Relaxed crystal structures

Sc4Mn4Si7 (I4/mmm), no spin, relaxed in r2SCAN:
{"group": "I4/mmm", "cell": {"a": 13.16, "c": 4.935}, "sites": [["Sc", "8h", 0.3618, 0.3618, 0], ["Sc", "8i", 0.1972, 0, 0], ["Mn", "16k", 0.1476, 0.6476, 0.25], ["Si", "4e", 0, 0, 0.2491], ["Si", "8h", 0.2102, 0.2102, 0], ["Si", "8i", 0.4099, 0, 0], ["Si", "8j", 0.2025, 0.5, 0]]}

EuScGe (I4/mmm), relaxed in r2SCAN:
{"group": "I4/mmm", "cell": {"a": 4.386, "c": 15.999}, "sites": [["Eu", "4e", 0, 0, 0.1756], ["Sc", "4c", 0, 0.5, 0], ["Ge", "4e", 0, 0, 0.3809]]}

SrScGe (I4/mmm), no spin, relaxed in r2SCAN:
{"group": "I4/mmm", "cell": {"a": 4.47, "c": 16.448}, "sites": [["Sr", "4e", 0, 0, 0.1738], ["Sc", "4c", 0, 0.5, 0], ["Ge", "4e", 0, 0, 0.3859]]}
